Relaxed crystal structures

KAg2SbS4 (I-42m), relaxed in HSE06:
{"group": "I-42m", "cell": {"a": 6.811, "c": 9.029}, "sites": [["K", "2a", 0, 0, 0], ["Ag", "4d", 0, 0.5, 0.25], ["Sb", "2b", 0, 0, 0.5], ["S", "8i", 0.1988, 0.1988, 0.3505]]}

Ag2ZnSnS4 (I-4), relaxed in HSE06:
{"group": "I-4", "cell": {"a": 5.838, "c": 10.935}, "sites": [["Ag", "2a", 0, 0, 0], ["Ag", "2c", 0, 0.5, 0.25], ["Zn", "2b", 0, 0, 0.5], ["Sn", "2d", 0, 0.5, 0.75], ["S", "8g", 0.222, 0.2471, 0.6223]]}
